Relaxed structures from a DFT study of the gas-phase ligand exchange TaBr5 + AlH(CH3)2 → TaHBr4 + Al(CH3)2Br

They can include metastable forms and fragments. Learned potentials proposed many of the starting structures.

An intermediate (1 Al, 5 Br, 2 C, 7 H and 1 Ta atoms, singlet), relaxed in ωB97X-D3(BJ):
16
pbc="F F F"
Ta 0.871 -1.841 1.148
Br 1.749 -3.59 -0.256
Br 2.927 -0.519 0.951
Br -0.228 0.384 2.156
Br -1.435 -2.62 0.844
Br 1.182 -2.604 3.426
Al -0.332 0.701 -0.248
C 0.951 2.041 -0.821
H 0.448 3.008 -0.989
H 1.425 1.752 -1.775
H 1.757 2.199 -0.089
C -2.156 0.509 -0.888
H -2.811 0.007 -0.159
H -2.591 1.498 -1.113
H -2.189 -0.081 -1.82
H 0.432 -0.842 -0.368

The reactants' complex (1 Al, 5 Br, 2 C, 7 H and 1 Ta atoms, singlet), relaxed in ωB97X-D3(BJ):
16
pbc="F F F"
Ta 1.805 0.65 0.603
Br 1.261 2.843 -0.342
Br 1.693 -1.746 1.124
Br -0.352 0.931 2.165
Br 2.938 1.402 2.62
Br 3.88 0.432 -0.653
Al -1.315 0.42 0.033
C -2.268 -1.267 0.184
H -1.635 -2.052 0.631
H -2.613 -1.632 -0.799
H -3.162 -1.159 0.821
C 0.374 -0.052 -1.147
H 0.105 -1.111 -1.262
H -0.172 0.569 -1.882
H 1.399 0.017 -1.564
H -1.938 1.757 -0.531
